Relaxed point defects in ZnGa2S4 (I-4)

Each is one defect in a periodic cell, named by the atoms that it adds and removes. Nearby atoms may have rearranged, and its site needn't be the most stable one. Unless it was free, the lattice is the bulk crystal's, which may come from another functional.

Zn in place of one Ga atom (Ga15S32Zn9, charge -1), relaxed in r2SCAN+rVV10:
56
Lattice="-10.5522 0 0 0 -10.5522 0 -5.2761 -5.2761 10.3449" pbc="T T T"
Zn -10.559 -10.556 0.026
Ga -7.931 -7.911 0.001
S -3.907 -9.237 1.348
S -6.645 -6.576 1.34
S -1.381 -6.571 1.346
S -3.903 -3.971 1.346
S -6.645 -1.316 1.344
S -9.184 -9.235 1.369
S -9.172 -3.986 1.352
S -1.373 -1.324 1.37
Ga -10.588 -7.918 2.618
Ga -5.279 -7.908 2.593
Ga -10.519 -2.636 2.621
Ga -5.277 -2.643 2.595
S -9.191 -11.82 3.787
S -3.941 -11.812 3.814
S -11.917 -9.282 3.79
S -6.617 -9.289 3.811
S -9.214 -6.528 3.816
S -3.942 -6.526 3.816
S -11.897 -4.022 3.817
S -6.617 -4.023 3.817
Zn -7.939 -13.169 5.145
Zn -2.623 -7.939 5.144
Zn -13.166 -13.167 5.194
Zn -10.553 -10.553 5.17
Ga -5.28 -10.551 5.167
Zn -7.936 -7.93 5.193
Ga -10.556 -5.276 5.168
Ga -5.278 -5.274 5.169
S -6.538 -11.885 6.525
S -4.017 -9.223 6.526
S -11.819 -6.61 6.53
S -6.534 -6.603 6.53
S -9.29 -3.945 6.53
S -4.016 -3.946 6.525
S -11.823 -11.911 6.558
S -9.28 -9.19 6.551
Ga -13.19 -10.593 7.736
Ga -7.923 -10.516 7.731
Ga -13.195 -5.278 7.761
Ga -7.913 -5.272 7.763
S -11.864 -14.449 8.997
S -6.572 -14.449 8.998
S -14.55 -11.941 8.995
S -9.245 -11.926 8.973
S -11.87 -9.175 8.972
S -6.565 -9.166 8.99
S -14.536 -6.652 8.999
S -9.25 -6.648 8.997
Zn -10.555 -15.825 10.341
Ga -7.917 -13.176 10.336
Zn -5.278 -10.55 10.34
Zn -10.551 -10.545 10.31
Ga -13.195 -7.929 10.34
Ga -7.902 -7.915 10.34

Ga in place of one S atom (Ga17S31Zn8, charge +1), loosely relaxed in r2SCAN+rVV10:
56
Lattice="-10.5522 0 0 0 -10.5522 0 -5.2761 -5.2761 10.3449" pbc="T T T"
Zn -5.207 -5.401 0.05
Zn -10.461 -5.271 0.091
Ga -2.57 -2.655 0.06
S -9.158 -9.3 1.336
S -3.868 -9.307 1.284
S -1.365 -6.601 1.323
S -6.618 -1.298 1.311
S -6.664 -6.625 1.363
S -3.906 -3.977 1.365
S -9.059 -3.919 1.398
S -1.361 -1.268 1.387
Ga -10.605 -7.998 2.524
Ga -5.234 -7.971 2.52
Ga -5.299 -2.653 2.597
Ga -10.483 -2.555 2.629
S -12.075 -9.318 3.639
S -3.979 -11.817 3.826
S -6.602 -9.344 3.759
S -9.281 -6.597 3.784
S -3.961 -6.529 3.763
S -11.852 -4.024 3.751
S -9.279 -11.664 3.923
S -6.657 -3.964 3.883
Zn -7.622 -7.651 4.849
Zn -2.665 -7.926 5.088
Ga -10.543 -5.256 5.136
Ga -5.26 -5.256 5.14
Zn -2.641 -2.674 5.101
Zn -7.951 -13.062 5.228
Ga -5.293 -10.559 5.213
Ga -10.774 -10.348 5.194
S -11.849 -11.952 6.492
S -3.99 -9.219 6.523
S -11.776 -6.667 6.471
S -6.489 -6.652 6.522
S -9.286 -3.966 6.516
S -3.975 -3.976 6.504
S -6.661 -11.705 6.604
Ga -9.943 -9.042 7.169
Ga -13.237 -10.664 7.702
Ga -13.155 -5.306 7.74
Ga -7.903 -5.299 7.718
Ga -7.96 -10.306 7.953
S -11.828 -14.461 8.94
S -6.538 -14.507 8.935
S -11.76 -9.298 8.911
S -9.224 -6.765 8.92
S -14.483 -6.706 8.941
S -14.549 -11.957 9.015
S -9.213 -11.979 8.993
S -6.422 -9.113 9.122
Ga -13.184 -13.235 10.321
Ga -7.863 -13.231 10.291
Ga -13.131 -7.896 10.311
Zn -15.802 -5.326 10.311
Zn -10.535 -5.301 10.265

Ga in place of one S atom (Ga17S31Zn8, charge +3), loosely relaxed in r2SCAN+rVV10:
56
Lattice="-10.5522 0 0 0 -10.5522 0 -5.2761 -5.2761 10.3449" pbc="T T T"
Zn -5.318 -10.546 0.002
Ga -2.625 -7.987 0.019
Zn -10.488 -5.29 0.029
Ga -7.894 -2.591 0.001
Zn -5.227 -5.329 0.051
Ga -2.616 -2.681 0.055
S -9.143 -9.285 1.323
S -6.658 -6.597 1.342
S -1.381 -6.587 1.328
S -9.099 -3.976 1.349
S -1.367 -1.297 1.338
S -3.893 -9.312 1.358
S -3.878 -4.003 1.38
S -6.638 -1.303 1.365
Ga -10.527 -7.935 2.499
Ga -10.528 -2.648 2.537
Ga -5.277 -7.944 2.556
Ga -5.263 -2.648 2.602
S -9.199 -11.773 3.795
S -3.917 -11.811 3.817
S -11.927 -9.254 3.767
S -6.645 -9.328 3.799
S -9.224 -6.541 3.767
S -3.948 -6.532 3.771
S -11.88 -4.023 3.766
S -6.617 -4.025 3.817
Ga -10.792 -10.725 4.957
Zn -7.694 -7.682 4.96
Ga -5.251 -10.537 5.148
Zn -2.712 -7.918 5.122
Ga -10.517 -5.236 5.098
Zn -7.954 -2.673 5.149
Zn -2.635 -2.677 5.144
Ga -5.249 -5.267 5.15
S -6.569 -11.873 6.474
S -4.016 -9.21 6.531
S -11.796 -6.626 6.46
S -9.314 -3.952 6.53
S -3.966 -3.978 6.521
S -11.773 -11.922 6.552
S -6.49 -6.63 6.556
Ga -10.131 -8.374 7.252
Ga -13.225 -10.594 7.721
Ga -7.886 -5.256 7.715
Ga -13.175 -5.276 7.809
Ga -7.656 -10.771 8.043
S -6.566 -14.459 8.962
S -11.809 -14.44 8.952
S -9.261 -11.977 8.979
S -14.536 -11.949 8.967
S -11.808 -9.218 8.965
S -6.518 -9.127 8.984
S -14.514 -6.694 8.953
S -9.247 -6.704 8.959
Ga -13.177 -13.205 10.312
Zn -5.259 -5.29 10.306

Ga in place of one S atom (Ga17S31Zn8, charge +5), relaxed in r2SCAN+rVV10:
56
Lattice="-10.5522 0 0 0 -10.5522 0 -5.2761 -5.2761 10.3449" pbc="T T T"
Ga -2.602 -8.004 0.025
Zn -5.36 -10.44 0.093
Zn -5.109 -5.415 0.096
Ga -2.546 -2.816 0.102
Ga -7.988 -2.554 0.113
S -9.116 -9.308 1.319
S -6.634 -6.586 1.34
S -1.358 -6.584 1.305
S -1.369 -1.343 1.33
S -3.837 -9.33 1.383
S -9.087 -4.06 1.364
S -3.851 -4.051 1.417
S -6.622 -1.305 1.377
Ga -10.503 -7.942 2.456
Ga -5.237 -7.945 2.533
Ga -10.532 -2.724 2.502
Ga -5.242 -2.66 2.601
S -9.21 -11.816 3.707
S -6.615 -9.338 3.746
S -3.891 -11.823 3.798
S -11.906 -9.226 3.754
S -9.222 -6.566 3.766
S -3.916 -6.533 3.764
S -11.885 -4.066 3.768
S -6.602 -4.044 3.786
Ga -10.923 -10.897 4.753
Zn -7.552 -7.604 4.827
Ga -5.25 -10.558 5.111
Zn -2.789 -8.017 5.075
Ga -5.223 -5.259 5.129
Ga -10.43 -5.19 5.057
Zn -7.941 -2.667 5.086
Zn -2.639 -2.709 5.134
S -6.517 -11.943 6.425
S -11.906 -6.543 6.416
S -11.723 -11.955 6.52
S -4.064 -9.216 6.533
S -6.442 -6.649 6.532
S -9.312 -3.902 6.519
S -4.028 -3.915 6.523
Ga -13.25 -10.651 7.582
Ga -7.801 -5.183 7.581
Ga -13.305 -5.173 7.868
Ga -10.835 -7.598 8.04
Ga -7.514 -10.917 8.083
S -11.814 -14.428 8.945
S -9.223 -12.014 8.95
S -14.481 -11.948 8.941
S -6.499 -9.153 8.932
S -6.552 -14.486 8.967
S -11.865 -9.284 9.046
S -14.535 -6.717 8.958
S -9.133 -6.609 9.04
Ga -13.165 -13.197 10.335
Zn -15.736 -10.589 10.331
Zn -15.812 -5.31 10.329

Ga in place of one S atom (Ga17S31Zn8, charge -1), loosely relaxed in r2SCAN+rVV10:
56
Lattice="-10.5522 0 0 0 -10.5522 0 -5.2761 -5.2761 10.3449" pbc="T T T"
Ga -7.918 -7.963 0.001
Zn -5.259 -5.338 0.019
Ga -2.576 -2.667 0.031
Ga -2.647 -7.968 0.063
Zn -10.508 -5.303 0.127
S -6.664 -1.297 1.318
S -9.168 -9.285 1.378
S -3.936 -9.324 1.383
S -6.667 -6.621 1.361
S -1.383 -6.622 1.396
S -3.927 -3.954 1.367
S -9.105 -3.921 1.389
S -1.366 -1.289 1.379
Ga -10.573 -7.963 2.626
Ga -5.307 -7.961 2.613
Ga -10.513 -2.588 2.63
Ga -5.307 -2.611 2.587
S -9.235 -6.41 3.645
S -12.013 -9.335 3.705
S -4.013 -11.775 3.836
S -3.962 -6.523 3.786
S -11.901 -3.998 3.79
S -6.638 -3.968 3.837
S -9.281 -11.755 3.914
S -6.681 -9.227 3.895
Zn -2.66 -7.945 5.099
Ga -10.544 -5.274 5.114
Ga -5.253 -5.212 5.144
Zn -2.681 -2.625 5.122
Zn -7.934 -13.113 5.22
Ga -5.362 -10.532 5.229
Zn -7.949 -7.635 5.173
Ga -10.705 -10.449 5.305
S -11.912 -11.981 6.548
S -4.005 -9.227 6.535
Ga -9.277 -8.986 6.528
S -11.794 -6.649 6.465
S -6.42 -6.542 6.53
S -9.283 -3.984 6.523
S -3.987 -3.934 6.523
S -6.583 -11.843 6.612
Ga -13.165 -5.297 7.718
Ga -7.869 -5.293 7.745
Ga -13.23 -10.623 7.764
Ga -8.005 -10.457 7.896
S -11.841 -14.483 8.976
S -6.576 -14.47 9.023
S -14.558 -11.957 9.05
S -11.822 -9.237 8.953
S -14.503 -6.671 8.953
S -9.204 -6.726 8.954
S -9.248 -12.02 9.077
S -6.474 -9.206 9.13
Ga -13.164 -7.928 10.296
Zn -15.802 -5.306 10.339
Zn -10.53 -5.321 10.303

Ga in place of one S atom (Ga17S31Zn8, charge -3), loosely relaxed in r2SCAN+rVV10:
56
Lattice="-10.5522 0 0 0 -10.5522 0 -5.2761 -5.2761 10.3449" pbc="T T T"
Ga -7.87 -7.938 0.015
Zn -0.003 -5.297 0.001
Zn -10.51 -0.05 0.013
S -1.375 -6.609 1.335
S -3.898 -3.969 1.334
S -6.664 -1.327 1.303
S -3.899 -9.273 1.381
S -9.164 -9.249 1.366
S -6.611 -6.587 1.382
S -9.174 -4.028 1.382
S -1.345 -1.357 1.39
Ga -5.29 -2.634 2.548
Ga -10.578 -7.935 2.606
Ga -5.229 -7.911 2.635
Ga -10.542 -2.712 2.643
S -11.96 -9.343 3.68
S -9.197 -6.48 3.675
S -9.235 -11.867 3.79
S -3.973 -11.792 3.763
S -6.596 -9.245 3.831
S -6.627 -4.014 3.76
S -3.888 -6.518 3.87
S -11.909 -4.084 3.876
Zn -13.096 -7.987 5.149
Zn -2.692 -2.625 5.147
Zn -7.9 -13.153 5.153
Ga -5.326 -10.576 5.175
Zn -8.008 -7.948 5.249
Ga -10.512 -5.396 5.166
Ga -5.253 -5.186 5.16
Ga -10.425 -10.383 5.266
S -11.845 -11.958 6.467
S -6.599 -11.836 6.549
S -3.972 -9.272 6.502
S -6.441 -6.568 6.478
S -9.25 -4.012 6.497
S -4.202 -3.723 6.516
S -11.63 -6.819 6.602
Ga -9.683 -8.667 6.739
Ga -13.202 -5.233 7.543
Ga -8.182 -10.285 7.621
Ga -13.154 -10.643 7.718
Ga -7.831 -5.3 7.731
S -11.863 -14.453 8.977
S -6.545 -14.477 9.026
S -14.503 -11.956 9.024
S -9.227 -11.989 9.002
S -11.887 -9.225 9.014
S -6.518 -9.198 9.016
S -14.505 -6.642 8.96
S -9.17 -6.605 9.051
Zn -10.575 -15.796 10.329
Ga -7.933 -13.216 10.34
Zn -10.504 -10.615 10.305
Ga -7.829 -7.961 10.331
Ga -13.253 -7.949 10.322

Ga in place of one S atom (Ga17S31Zn8, charge +2, atomic moments summing to 0.6 μB), loosely relaxed in r2SCAN+rVV10:
56
Lattice="-10.5522 0 0 0 -10.5522 0 -5.2761 -5.2761 10.3449" pbc="T T T"
Zn -10.49 -5.275 0.043
Ga -7.889 -2.59 0.001
Zn -5.207 -5.385 0.08
Ga -2.578 -2.672 0.068
S -9.153 -9.307 1.326
S -3.852 -9.308 1.283
S -1.371 -6.599 1.312
S -6.621 -1.293 1.339
S -6.663 -6.63 1.36
S -3.893 -3.983 1.384
S -9.102 -3.927 1.381
S -1.374 -1.27 1.376
Ga -10.578 -7.984 2.501
Ga -5.229 -7.975 2.516
Ga -10.512 -2.572 2.619
Ga -5.279 -2.642 2.609
S -11.992 -9.312 3.704
S -3.958 -11.81 3.846
S -6.607 -9.339 3.754
S -9.261 -6.576 3.757
S -3.941 -6.539 3.755
S -11.864 -4.023 3.775
S -9.235 -11.699 3.902
S -6.629 -3.991 3.861
Zn -7.606 -7.629 4.832
Zn -2.681 -7.94 5.087
Ga -10.522 -5.262 5.119
Ga -5.239 -5.268 5.138
Zn -2.623 -2.661 5.133
Zn -7.929 -13.128 5.203
Ga -10.717 -10.461 5.171
Ga -5.293 -10.548 5.199
S -11.801 -11.931 6.538
S -3.998 -9.216 6.527
S -11.749 -6.705 6.469
S -6.478 -6.658 6.521
S -9.293 -3.97 6.516
S -3.945 -3.997 6.507
S -6.677 -11.724 6.571
Ga -10.078 -8.745 7.286
Ga -13.241 -10.643 7.713
Ga -7.891 -5.3 7.696
Ga -13.145 -5.323 7.766
Ga -7.972 -10.387 7.91
S -11.813 -14.466 8.939
S -6.553 -14.503 8.926
S -9.239 -6.782 8.908
S -14.501 -6.706 8.941
S -14.547 -11.963 8.996
S -9.258 -11.96 8.974
S -11.799 -9.28 8.972
S -6.482 -9.117 9.058
Ga -13.182 -13.236 10.314
Ga -7.873 -13.22 10.276
Zn -10.554 -5.294 10.296
Zn -5.262 -5.316 10.306

Ga in place of one S atom (Ga17S31Zn8, charge +4, atomic moments summing to 0.6 μB), loosely relaxed in r2SCAN+rVV10:
56
Lattice="-10.5522 0 0 0 -10.5522 0 -5.2761 -5.2761 10.3449" pbc="T T T"
Zn -5.347 -10.49 0.041
Ga -2.611 -7.997 0.024
Zn -10.472 -5.294 0.017
Ga -7.929 -2.569 0.047
Zn -5.181 -5.372 0.079
Ga -2.58 -2.734 0.068
S -9.13 -9.293 1.325
S -1.367 -6.587 1.32
S -1.36 -1.318 1.336
S -3.864 -9.32 1.37
S -6.652 -6.594 1.352
S -9.084 -4.016 1.356
S -3.866 -4.017 1.387
S -6.629 -1.301 1.374
Ga -10.515 -7.939 2.485
Ga -5.253 -7.942 2.542
Ga -10.528 -2.695 2.513
Ga -5.25 -2.652 2.606
S -9.201 -11.803 3.744
S -3.899 -11.811 3.809
S -6.625 -9.336 3.766
S -11.929 -9.237 3.759
S -9.229 -6.544 3.766
S -3.935 -6.52 3.758
S -11.893 -4.041 3.759
S -6.612 -4.031 3.81
Ga -10.897 -10.857 4.808
Zn -7.598 -7.618 4.858
Ga -5.243 -10.54 5.134
Zn -2.753 -7.947 5.095
Ga -5.235 -5.259 5.147
Ga -10.498 -5.219 5.078
Zn -7.956 -2.679 5.133
Zn -2.644 -2.697 5.141
S -6.533 -11.916 6.445
S -11.867 -6.578 6.439
S -11.753 -11.935 6.537
S -4.025 -9.209 6.533
S -6.474 -6.637 6.543
S -9.321 -3.944 6.527
S -3.992 -3.949 6.532
Ga -10.436 -8.027 7.593
Ga -13.24 -10.624 7.674
Ga -7.848 -5.224 7.67
Ga -13.23 -5.234 7.848
Ga -7.551 -10.875 8.087
S -11.813 -14.425 8.949
S -6.548 -14.462 8.965
S -14.525 -11.956 8.961
S -9.242 -11.992 8.968
S -11.841 -9.254 9.015
S -6.505 -9.139 8.954
S -14.528 -6.707 8.958
S -9.202 -6.639 9.021
Ga -13.173 -13.197 10.326
Zn -15.81 -5.297 10.317

Ga in place of one S atom (Ga17S31Zn8, charge -2, atomic moments summing to 0.5 μB), relaxed in r2SCAN+rVV10:
56
Lattice="-10.5522 0 0 0 -10.5522 0 -5.2761 -5.2761 10.3449" pbc="T T T"
Ga -7.915 -7.933 0.028
Ga -2.655 -7.944 0.042
Ga -2.569 -2.679 0.008
Zn -10.534 -0.024 0.022
Zn -10.54 -5.293 0.066
S -6.663 -1.306 1.319
S -9.168 -9.27 1.385
S -3.913 -9.297 1.396
S -6.643 -6.591 1.37
S -1.384 -6.603 1.374
S -9.132 -3.987 1.388
S -3.913 -3.97 1.351
S -1.364 -1.317 1.386
Ga -10.586 -7.946 2.623
Ga -5.277 -7.937 2.618
Ga -10.518 -2.645 2.617
Ga -5.293 -2.628 2.566
S -11.987 -9.333 3.71
S -9.231 -6.443 3.676
S -3.991 -11.797 3.809
S -3.941 -6.526 3.828
S -11.899 -4.022 3.822
S -6.618 -3.988 3.822
S -9.266 -11.82 3.853
S -6.635 -9.234 3.869
Zn -2.621 -7.967 5.132
Ga -10.537 -5.311 5.143
Zn -2.675 -2.625 5.141
Zn -7.921 -13.125 5.199
Ga -5.351 -10.567 5.208
Zn -7.992 -7.796 5.224
Ga -5.257 -5.222 5.167
Ga -10.555 -10.424 5.312
S -11.877 -11.978 6.521
S -4.01 -9.244 6.524
S -11.802 -6.642 6.527
S -6.439 -6.567 6.519
S -9.276 -3.981 6.519
S -4.038 -3.888 6.538
S -6.539 -11.893 6.588
Ga -9.504 -8.811 6.678
Ga -13.199 -10.626 7.73
Ga -8.072 -10.398 7.704
Ga -13.197 -5.265 7.714
Ga -7.863 -5.295 7.737
S -11.868 -14.466 8.996
S -6.575 -14.474 9.029
S -9.226 -12.001 9.041
S -14.531 -11.946 9.037
S -11.871 -9.225 8.983
S -14.508 -6.65 8.981
S -9.189 -6.64 9.028
S -6.506 -9.207 9.073
Zn -10.519 -10.608 10.318
Ga -13.199 -7.948 10.329
Zn -10.541 -5.271 10.332

Ga in place of one Zn atom (Ga17S32Zn7, charge +1), loosely relaxed in r2SCAN+rVV10:
56
Lattice="-10.5522 0 0 0 -10.5522 0 -5.2761 -5.2761 10.3449" pbc="T T T"
Ga -2.651 -7.898 0.031
Ga -7.897 -2.653 0.031
S -9.202 -9.268 1.337
S -1.346 -1.289 1.33
S -3.895 -9.254 1.364
S -6.663 -6.59 1.353
S -1.368 -6.575 1.359
S -9.172 -3.978 1.366
S -3.886 -3.962 1.354
S -6.651 -1.296 1.36
Ga -10.587 -7.911 2.625
Ga -5.28 -7.917 2.598
Ga -10.515 -2.644 2.623
Ga -5.271 -2.634 2.596
S -9.2 -11.787 3.816
S -3.931 -11.796 3.806
S -11.909 -9.308 3.823
S -6.625 -9.303 3.809
S -9.213 -6.545 3.814
S -3.933 -6.524 3.8
S -11.892 -4.007 3.811
S -6.618 -4.023 3.801
Zn -2.639 -13.171 5.168
Ga -10.557 -10.555 5.183
Ga -5.275 -10.55 5.169
Zn -7.911 -7.93 5.177
Zn -2.653 -7.909 5.168
Ga -10.55 -5.274 5.166
Ga -5.272 -5.272 5.154
Zn -7.897 -2.632 5.156
S -11.81 -11.89 6.544
S -6.527 -11.893 6.534
S -9.296 -9.22 6.538
S -4.021 -9.21 6.534
S -11.82 -6.604 6.531
S -6.516 -6.62 6.524
S -9.273 -3.944 6.524
S -4.028 -3.924 6.521
Ga -7.919 -5.312 7.731
Ga -13.189 -5.243 7.729
Ga -7.91 -10.555 7.756
Ga -13.194 -10.547 7.758
S -6.555 -14.469 9.005
S -11.848 -14.449 8.978
S -14.539 -11.936 8.981
S -9.245 -11.944 8.99
S -11.858 -9.156 8.988
S -6.566 -9.165 8.978
S -9.264 -6.655 8.979
S -14.552 -6.632 9.011
Zn -10.552 -15.825 10.342
Ga -13.176 -13.176 10.308
Zn -10.552 -10.552 10.342
Zn -5.273 -10.548 10.335
Ga -7.932 -7.931 10.303
Ga -5.277 -5.273 10.34

Ga in place of one Zn atom (Ga17S32Zn7, charge -1), loosely relaxed in r2SCAN+rVV10:
56
Lattice="-10.5522 0 0 0 -10.5522 0 -5.2761 -5.2761 10.3449" pbc="T T T"
Ga -7.931 -7.824 0.008
Ga -2.738 -2.658 0.036
Ga -10.182 -0.462 0.386
S -1.409 -6.534 1.347
S -9.219 -3.911 1.282
S -6.693 -1.307 1.283
S -3.921 -9.234 1.35
S -6.626 -6.536 1.356
S -3.969 -4.039 1.355
S -9.067 -9.013 1.506
S -1.737 -1.389 1.576
Ga -10.637 -2.616 2.539
Ga -5.326 -2.647 2.536
Ga -5.287 -7.904 2.593
Ga -10.536 -7.769 2.619
S -9.249 -11.81 3.783
S -3.997 -11.819 3.786
S -6.618 -9.294 3.821
S -11.875 -9.215 3.8
S -3.952 -6.516 3.827
S -9.164 -6.438 3.841
S -6.654 -3.99 3.819
S -11.852 -4.051 3.85
Ga -10.561 -10.53 5.129
Zn -2.657 -2.647 5.102
Zn -7.943 -13.157 5.18
Ga -5.292 -10.576 5.171
Zn -13.178 -7.867 5.191
Zn -7.915 -7.893 5.152
Ga -10.468 -5.215 5.225
Ga -5.298 -5.25 5.163
S -11.827 -11.885 6.466
S -9.293 -9.216 6.503
S -4.013 -9.238 6.486
S -11.74 -6.577 6.504
S -6.543 -6.594 6.52
S -4.018 -3.92 6.5
S -6.556 -11.886 6.554
S -9.233 -3.899 6.619
Ga -13.186 -10.556 7.722
Ga -13.167 -5.269 7.697
Ga -7.926 -10.54 7.763
Ga -7.838 -5.255 7.847
S -14.428 -6.87 8.598
S -11.91 -14.423 8.998
S -9.201 -11.978 8.982
S -14.552 -11.903 8.958
S -11.811 -9.235 8.955
S -6.625 -9.127 8.997
S -9.28 -6.649 8.97
S -6.446 -14.612 9.174
Ga -13.201 -7.903 10.207
Zn -10.566 -15.805 10.317
Ga -7.833 -13.251 10.334
Zn -10.532 -10.618 10.305
Zn -5.305 -10.532 10.315

Ga in place of one Zn atom (Ga17S32Zn7, charge -2, atomic moments summing to 0.6 μB), loosely relaxed in r2SCAN+rVV10:
56
Lattice="-10.5522 0 0 0 -10.5522 0 -5.2761 -5.2761 10.3449" pbc="T T T"
Ga -7.933 -7.83 0.009
Ga -2.732 -2.653 0.028
Ga -10.132 -0.531 0.376
S -3.921 -9.235 1.344
S -9.235 -3.977 1.285
S -3.972 -4.033 1.344
S -6.668 -1.286 1.298
S -6.638 -6.532 1.356
S -1.42 -6.531 1.354
S -9.084 -9.031 1.49
S -1.74 -1.378 1.565
Ga -10.628 -2.625 2.509
Ga -5.306 -2.621 2.539
Ga -5.285 -7.908 2.583
Ga -10.544 -7.774 2.609
S -9.263 -11.811 3.782
S -3.968 -11.812 3.804
S -6.619 -9.29 3.826
S -11.866 -9.218 3.809
S -3.958 -6.518 3.825
S -9.167 -6.448 3.834
S -6.637 -3.975 3.814
S -11.854 -4.039 3.853
Zn -2.639 -2.641 5.127
Zn -7.951 -13.158 5.165
Ga -5.289 -10.578 5.168
Ga -10.544 -10.53 5.164
Zn -13.179 -7.866 5.187
Zn -7.919 -7.898 5.158
Ga -10.469 -5.213 5.215
Ga -5.29 -5.24 5.184
S -11.827 -11.887 6.487
S -6.569 -11.882 6.548
S -9.293 -9.178 6.532
S -4.012 -9.24 6.484
S -11.746 -6.563 6.499
S -6.561 -6.598 6.51
S -4.02 -3.88 6.515
S -9.233 -3.903 6.613
Ga -13.185 -10.555 7.733
Ga -13.173 -5.244 7.691
Ga -7.935 -10.528 7.761
Ga -7.835 -5.259 7.846
S -14.431 -6.866 8.529
S -11.901 -14.427 9.008
S -9.204 -11.969 8.974
S -14.553 -11.916 8.954
S -11.833 -9.226 8.971
S -6.619 -9.135 8.999
S -9.282 -6.654 8.962
S -6.438 -14.643 9.183
Ga -13.255 -7.875 10.236
Zn -10.548 -15.814 10.327
Ga -7.825 -13.259 10.328
Zn -10.545 -10.614 10.295
Zn -5.31 -10.559 10.317
